Relaxed structures: P-43m Cu3TaTe4(110) on I-42d CuInS2(101)

2 cells of Cu3TaTe4(110) on 3 of CuInS2(101), with [1-11] along [1-3-1]; the film is strained by +4.9% and −1.3% in the plane and −1.0% along its normal. The learned potential PET-MAD placed the film on the substrate, for up to three pairs of terminations. DFT then relaxed up to 6 Å on each side of the interface, with the rest of the substrate held and the rest of the film rigid, and the same atoms of each slab alone.

The interface (66 Cu, 30 In, 60 S, 12 Ta and 48 Te atoms), relaxed in r2SCAN+rVV10:
216
Lattice="8.2456 6.1944 0 -8.2456 6.1944 0 0 0 64" pbc="T T F"
S 1.465 2.058 6.906
S -1.284 8.253 6.906
S 4.213 8.253 6.906
Cu -0.006 0.662 7.543
Cu -2.754 6.857 7.543
Cu 2.743 6.857 7.543
Cu 0.31 3.42 8.194
Cu -2.439 9.614 8.194
Cu 3.059 9.614 8.194
S -4.255 5.568 8.373
S 1.242 5.568 8.373
S 6.739 5.568 8.373
In -5.601 7.635 8.954
In -0.104 7.635 8.954
In 5.393 7.635 8.954
S -1.273 3.237 9.738
S 4.224 3.237 9.738
S 1.476 9.432 9.738
In -2.747 5.154 10.322
In 2.75 5.154 10.322
In 0.001 11.348 10.322
S -6.851 7.053 11.062
S -1.354 7.053 11.062
S 4.143 7.053 11.062
Cu 0.013 2.629 11.545
Cu -2.736 8.823 11.545
Cu 2.762 8.823 11.545
S -4.282 4.486 12.156
S 1.215 4.486 12.156
S -1.534 10.68 12.156
Cu -5.497 6.339 12.772
Cu 0 6.339 12.772
Cu 5.497 6.339 12.772
S -1.374 1.927 13.245
S -4.123 8.122 13.245
S 1.374 8.122 13.245
In -2.748 3.852 14.004
In 2.748 3.852 14.004
In 0 10.046 14.004
S -6.712 5.705 14.619
S -1.215 5.705 14.619
S 4.282 5.705 14.619
In 0 1.364 15.235
In -2.748 7.559 15.235
In 2.748 7.559 15.235
S -4.123 3.289 15.994
S 1.374 3.289 15.994
S -1.374 9.483 15.994
Cu -5.497 5.071 16.467
Cu 0 5.071 16.467
Cu 5.497 5.071 16.467
S -4.282 6.925 17.082
S 1.215 6.925 17.082
S 6.712 6.925 17.082
Cu -2.748 2.584 17.698
Cu 2.748 2.584 17.698
Cu 0 8.778 17.698
S -1.374 4.367 18.171
S 4.123 4.367 18.171
S 1.374 10.561 18.171
In 0 0.097 18.93
In -2.748 6.291 18.93
In 2.749 6.291 18.93
S 1.534 1.95 19.546
S -1.215 8.144 19.546
S 4.282 8.144 19.546
In 0 3.803 20.161
In -2.748 9.998 20.161
In 2.748 9.998 20.161
S -4.123 5.728 20.92
S 1.374 5.728 20.92
S 6.871 5.728 20.92
Cu -5.497 7.51 21.393
Cu 0 7.51 21.393
Cu 5.497 7.51 21.393
S -1.534 3.17 22.009
S 3.963 3.17 22.009
S 1.215 9.364 22.009
Cu -2.748 5.023 22.625
Cu 2.748 5.023 22.625
Cu 0 11.217 22.625
S -6.871 6.806 23.097
S -1.374 6.806 23.097
S 4.123 6.806 23.097
In 0 2.536 23.856
In -2.748 8.73 23.856
In 2.748 8.73 23.856
S -3.963 4.389 24.472
S 1.534 4.389 24.472
S -1.215 10.584 24.472
In -5.497 6.243 25.088
In 0 6.243 25.088
In 5.497 6.243 25.088
S -1.413 1.984 25.82
S 1.368 8.169 25.849
S -4.117 8.171 25.863
Cu 2.753 3.772 26.339
Cu -2.762 3.794 26.352
Cu -0.048 9.921 26.361
S 3.962 5.635 26.926
S -1.549 5.663 26.914
S -6.998 5.552 26.959
Cu -0.095 1.139 27.484
Cu 2.697 7.461 27.593
Cu -2.791 7.492 27.656
S 1.137 3.083 27.833
S 4.155 9.192 28.047
S -1.375 9.265 28.141
In 0.01 5.136 28.801
In 5.575 5.111 28.764
In -5.508 4.874 28.853
In 3.084 2.559 29.132
S -3.971 6.718 29.485
S 7.188 6.789 29.468
S 1.533 6.931 29.482
In -2.454 2.578 29.887
In 0.032 8.734 30.176
S 3.703 4.574 30.339
S -1.367 4.56 30.683
S 1.521 10.566 30.986
Cu 4.505 3.618 32.11
Te -2.018 7.966 32.191
Te 4.572 7.804 32.296
Cu 3.134 9.879 32.376
Te -0.495 4.629 34.108
Ta -2.785 3.345 34.195
Te 3.554 4.68 34.242
Cu -2.358 6.391 34.334
Te -0.453 11.258 34.328
Te -4.686 5.202 34.357
Cu 5.533 6.351 34.371
Ta -2.391 9.524 34.351
Te 1.573 7.988 36.25
Te 1.533 1.767 36.282
Cu -0.563 3.335 36.317
Cu 3.574 9.648 36.306
Cu 3.682 3.236 36.386
Te 5.582 8.013 36.37
Cu -0.448 9.595 36.355
Te -2.455 7.913 36.457
Ta 1.56 3.354 38.4
Te -4.558 4.94 38.4
Te -0.573 4.931 38.4
Te 3.688 4.94 38.4
Cu -6.685 6.448 38.401
Cu 1.56 6.448 38.401
Ta 1.56 9.549 38.4
Te -0.573 11.125 38.4
Te -2.558 7.963 40.409
Te 5.688 7.963 40.409
Te 1.565 1.771 40.528
Cu -0.5 3.357 40.47
Cu 3.624 3.355 40.463
Te 1.565 7.965 40.528
Cu 3.624 9.55 40.463
Cu -0.5 9.551 40.47
Ta -2.562 3.354 42.536
Te -4.696 4.931 42.536
Te -0.435 4.94 42.536
Te 3.55 4.931 42.536
Cu -2.563 6.448 42.537
Cu 5.683 6.448 42.537
Ta -2.562 9.549 42.536
Te -0.435 11.135 42.536
Te 1.565 1.769 44.544
Te 1.565 7.963 44.544
Cu -0.499 3.355 44.599
Cu 3.623 3.357 44.606
Cu -0.499 9.55 44.599
Cu 3.623 9.551 44.606
Te -2.558 7.965 44.663
Te 5.688 7.965 44.663
Ta 1.56 3.354 46.672
Te -4.558 4.94 46.672
Te -0.573 4.931 46.672
Te 3.688 4.94 46.672
Cu -6.685 6.448 46.673
Cu 1.56 6.448 46.673
Ta 1.56 9.549 46.672
Te -0.573 11.125 46.672
Cu -0.5 3.357 48.742
Cu 3.624 3.355 48.735
Te -2.558 7.963 48.68
Te 5.688 7.963 48.68
Cu 3.624 9.55 48.735
Cu -0.5 9.551 48.742
Te 1.565 1.771 48.799
Te 1.565 7.965 48.799
Ta -2.562 3.354 50.808
Te -4.696 4.931 50.807
Te -0.435 4.94 50.808
Te 3.55 4.931 50.807
Cu -2.563 6.448 50.809
Cu 5.683 6.448 50.809
Ta -2.562 9.549 50.808
Te -0.435 11.135 50.808
Te 1.59 1.779 52.812
Cu -0.488 3.333 52.849
Te 1.59 7.973 52.812
Cu -0.488 9.528 52.849
Cu 3.641 3.394 52.896
Te -2.562 7.97 52.938
Te 5.684 7.97 52.938
Cu 3.641 9.588 52.896
Te -0.622 4.971 54.867
Cu -6.696 6.445 54.941
Cu 1.549 6.445 54.941
Te -0.622 11.166 54.867
Ta 1.572 3.357 54.951
Te -4.579 4.922 54.999
Te 3.667 4.922 54.999
Ta 1.572 9.551 54.951
Cu -0.467 3.203 56.609
Cu -0.467 9.397 56.609
Te 1.471 1.745 57.096
Te 1.471 7.939 57.096

The strained slab of P-43m Cu3TaTe4(110) alone (36 Cu, 12 Ta and 48 Te atoms), relaxed in r2SCAN+rVV10:
96
Lattice="8.2456 6.1944 0 -8.2456 6.1944 0 0 0 38.4" pbc="T T F"
Te -2.661 7.942 6.726
Te 5.584 7.942 6.726
Cu 3.65 3.208 7.214
Cu 3.65 9.402 7.214
Te -0.487 4.92 8.795
Te -0.487 11.114 8.795
Ta -2.581 3.359 8.864
Te -4.761 4.982 8.944
Te 3.485 4.982 8.944
Cu -2.596 6.457 8.878
Cu 5.65 6.457 8.878
Ta -2.581 9.553 8.864
Te 1.538 1.788 10.862
Cu 3.621 3.342 10.947
Cu -0.515 3.401 10.901
Te 1.538 7.982 10.862
Cu 3.621 9.537 10.947
Cu -0.515 9.596 10.901
Te -2.556 7.979 11.004
Te 5.69 7.979 11.004
Ta 1.543 3.361 12.995
Te -4.575 4.948 12.996
Te -0.59 4.938 12.995
Te 3.671 4.948 12.996
Cu -6.703 6.456 12.996
Cu 1.543 6.456 12.996
Ta 1.543 9.556 12.995
Te -0.59 11.132 12.995
Te -2.575 7.97 15.004
Te 5.67 7.97 15.004
Te 1.548 1.778 15.123
Cu -0.517 3.364 15.065
Cu 3.607 3.363 15.058
Te 1.548 7.973 15.123
Cu -0.517 9.558 15.065
Cu 3.607 9.557 15.058
Ta -2.58 3.361 17.131
Te -4.713 4.938 17.131
Te -0.452 4.948 17.131
Te 3.533 4.938 17.131
Cu -2.58 6.456 17.132
Cu 5.666 6.456 17.132
Ta -2.58 9.556 17.131
Te -0.452 11.142 17.131
Te 1.548 1.776 19.14
Te 1.548 7.97 19.14
Cu -0.516 3.363 19.194
Cu 3.606 3.364 19.201
Cu -0.516 9.557 19.194
Cu 3.606 9.558 19.201
Te -2.575 7.973 19.259
Te 5.671 7.973 19.259
Ta 1.543 3.361 21.267
Te -4.575 4.948 21.267
Te -0.59 4.938 21.267
Te 3.671 4.948 21.267
Cu -6.703 6.456 21.268
Cu 1.543 6.456 21.268
Ta 1.543 9.556 21.267
Te -0.59 11.132 21.267
Cu -0.517 3.364 23.337
Cu 3.607 3.363 23.33
Te -2.575 7.97 23.276
Te 5.67 7.97 23.276
Cu -0.517 9.558 23.337
Cu 3.607 9.557 23.33
Te 1.548 1.778 23.395
Te 1.548 7.973 23.395
Ta -2.58 3.361 25.403
Te -4.713 4.938 25.403
Te -0.452 4.948 25.403
Te 3.533 4.938 25.403
Cu -2.58 6.456 25.404
Cu 5.666 6.456 25.404
Ta -2.58 9.556 25.403
Te -0.452 11.142 25.403
Te 1.572 1.786 27.407
Cu -0.506 3.341 27.444
Te 1.572 7.98 27.407
Cu -0.506 9.535 27.444
Cu 3.624 3.401 27.491
Te -2.579 7.978 27.534
Te 5.667 7.978 27.534
Cu 3.624 9.596 27.491
Ta 1.555 3.364 29.546
Te -0.639 4.979 29.463
Cu -6.714 6.452 29.536
Cu 1.532 6.452 29.536
Ta 1.555 9.559 29.546
Te -0.639 11.173 29.463
Te -4.596 4.929 29.595
Te 3.649 4.929 29.595
Cu -0.484 3.21 31.204
Cu -0.484 9.404 31.204
Te 1.453 1.752 31.692
Te 1.453 7.946 31.692

The interface (66 Cu, 30 In, 60 S, 12 Ta and 48 Te atoms), relaxed in r2SCAN+rVV10:
216
Lattice="8.2456 6.1944 0 -8.2456 6.1944 0 0 0 64" pbc="T T F"
S -4.144 5.666 7.032
S 1.353 5.666 7.032
S 6.85 5.666 7.032
S -1.138 3.288 8.233
S 4.359 3.288 8.233
S 1.611 9.483 8.233
In -5.107 7.411 8.316
In 0.39 7.411 8.316
In 5.887 7.411 8.316
In -2.731 5.019 8.897
In 2.766 5.019 8.897
In 0.017 11.214 8.897
S -6.98 7.021 9.814
S -1.483 7.021 9.814
S 4.014 7.021 9.814
Cu -0.102 2.672 10.172
Cu -2.851 8.867 10.172
Cu 2.646 8.867 10.172
S -4.26 4.461 10.816
S 1.237 4.461 10.816
S -1.512 10.655 10.816
Cu -5.479 6.309 11.418
Cu 0.018 6.309 11.418
Cu 5.515 6.309 11.418
S -1.388 1.922 11.928
S -4.137 8.117 11.928
S 1.36 8.117 11.928
In -2.748 3.852 12.676
In 2.748 3.852 12.676
In 0 10.046 12.676
S -6.712 5.705 13.292
S -1.215 5.705 13.292
S 4.282 5.705 13.292
In 0 1.364 13.908
In -2.748 7.559 13.908
In 2.748 7.559 13.908
S -4.123 3.289 14.666
S 1.374 3.289 14.666
S -1.374 9.483 14.666
Cu -5.497 5.071 15.139
Cu 0 5.071 15.139
Cu 5.497 5.071 15.139
S -4.282 6.925 15.755
S 1.215 6.925 15.755
S 6.712 6.925 15.755
Cu -2.748 2.584 16.371
Cu 2.748 2.584 16.371
Cu 0 8.778 16.371
S -1.374 4.367 16.843
S 4.123 4.367 16.843
S 1.374 10.561 16.843
In 0 0.097 17.602
In -2.748 6.291 17.602
In 2.749 6.291 17.602
S 1.534 1.95 18.218
S -1.215 8.144 18.218
S 4.282 8.144 18.218
In 0 3.803 18.834
In -2.748 9.998 18.834
In 2.748 9.998 18.834
S -4.123 5.728 19.593
S 1.374 5.728 19.593
S 6.871 5.728 19.593
Cu -5.497 7.51 20.066
Cu 0 7.51 20.066
Cu 5.497 7.51 20.066
S -1.534 3.17 20.681
S 3.963 3.17 20.681
S 1.215 9.364 20.681
Cu -2.748 5.023 21.297
Cu 2.748 5.023 21.297
Cu 0 11.217 21.297
S -6.871 6.806 21.77
S -1.374 6.806 21.77
S 4.123 6.806 21.77
In 0 2.536 22.529
In -2.748 8.73 22.529
In 2.748 8.73 22.529
S -3.963 4.389 23.144
S 1.534 4.389 23.144
S -1.215 10.584 23.144
In -5.497 6.243 23.76
In 0 6.243 23.76
In 5.497 6.243 23.76
S -1.374 1.972 24.519
S -4.123 8.167 24.519
S 1.374 8.167 24.519
Cu -2.748 3.755 24.992
Cu 2.748 3.755 24.992
Cu 0 9.95 24.992
S -7.031 5.609 25.608
S -1.534 5.609 25.608
S 3.963 5.609 25.608
Cu 0.031 1.287 26.188
Cu -2.77 7.445 26.241
Cu 2.762 7.479 26.23
S 1.361 3.086 26.657
S -1.327 9.178 26.724
S 4.125 9.27 26.689
In 5.528 4.917 27.394
In -5.507 4.961 27.469
In -0.007 4.996 27.467
S 6.917 6.875 27.927
S -3.973 6.833 28.126
S 1.585 6.805 28.095
In 2.729 2.498 28.646
In -2.798 2.535 28.751
In -0.037 8.569 28.786
S 4.178 4.393 29.431
S -1.482 4.585 29.439
Cu -8.001 6.33 29.368
S 1.283 10.595 29.45
Cu 2.92 6.329 29.862
Cu -2.725 6.447 30.003
S 0.993 2.013 30.287
Cu -2.69 9.332 30.5
S 4.177 8.017 30.644
Cu 0.239 4.061 30.706
Cu 2.897 9.777 30.727
S -1.184 7.871 30.881
Cu -6.374 7.294 32.024
Te 1.922 5.4 32.117
Te -4.455 5.65 32.053
Cu 0.483 7.474 32.331
Te 5.052 8.396 34
Te 0.868 2.219 34.114
Cu -5.027 4.014 34.138
Ta 2.757 7.109 34.074
Cu 2.802 3.948 34.22
Ta -5.058 7.093 34.236
Te -3.154 8.884 34.204
Te 0.888 9.007 34.265
Te -1.108 5.575 36.126
Te 7.095 5.544 36.164
Cu 4.988 7.103 36.206
Cu -3.125 7.188 36.23
Cu 0.897 7.229 36.193
Cu 1.014 0.804 36.272
Te -5.119 5.479 36.336
Te 2.889 5.583 36.25
Ta -1.12 0.937 38.28
Te -3.253 2.513 38.28
Te 1.008 2.523 38.281
Cu -1.12 4.031 38.281
Ta -1.12 7.131 38.28
Te -3.253 8.707 38.28
Te 1.008 8.717 38.281
Cu -1.12 10.225 38.281
Cu 0.944 0.938 40.343
Te -5.238 5.545 40.289
Te 3.008 5.545 40.289
Cu -3.18 7.133 40.35
Cu 0.944 7.132 40.343
Cu 5.066 7.133 40.35
Te -1.115 5.548 40.408
Te 7.131 5.548 40.408
Te -3.115 2.523 42.416
Te 0.87 2.513 42.416
Cu -5.243 4.031 42.417
Cu 3.003 4.031 42.417
Ta -5.243 7.131 42.416
Ta 3.003 7.131 42.416
Te -3.115 8.717 42.416
Te 0.87 8.707 42.416
Te -1.115 5.545 44.425
Te 7.13 5.545 44.425
Cu 0.943 0.939 44.486
Te -5.238 5.548 44.544
Te 3.008 5.548 44.544
Cu -3.179 7.132 44.479
Cu 0.943 7.133 44.486
Cu 5.067 7.132 44.479
Ta -1.12 0.937 46.552
Te -3.253 2.513 46.552
Te 1.008 2.523 46.552
Cu -1.12 4.031 46.553
Ta -1.12 7.131 46.552
Te -3.253 8.707 46.552
Te 1.008 8.717 46.552
Cu -1.12 10.225 46.553
Cu 0.944 0.938 48.615
Te -5.238 5.545 48.561
Te 3.008 5.545 48.561
Cu -3.18 7.133 48.622
Cu 0.944 7.132 48.615
Cu 5.066 7.133 48.622
Te -1.115 5.548 48.679
Te 7.131 5.548 48.679
Te -3.115 2.523 50.688
Te 0.87 2.513 50.688
Cu -5.243 4.031 50.689
Cu 3.003 4.031 50.689
Ta -5.243 7.131 50.688
Ta 3.003 7.131 50.688
Te -3.115 8.717 50.688
Te 0.87 8.707 50.688
Te -1.09 5.555 52.692
Te 7.155 5.555 52.692
Cu -3.168 7.11 52.729
Cu 5.077 7.11 52.729
Cu 0.961 0.976 52.776
Te -5.242 5.553 52.819
Te 3.004 5.553 52.819
Cu 0.961 7.171 52.776
Te -3.302 2.554 54.748
Te -3.302 8.748 54.748
Ta -1.108 0.94 54.831
Cu -1.131 4.027 54.821
Ta -1.108 7.134 54.831
Cu -1.131 10.222 54.821
Te 0.987 2.504 54.88
Te 0.987 8.699 54.88
Cu -3.147 6.98 56.489
Cu 5.099 6.98 56.489
Te -1.209 5.521 56.977
Te 7.036 5.521 56.977
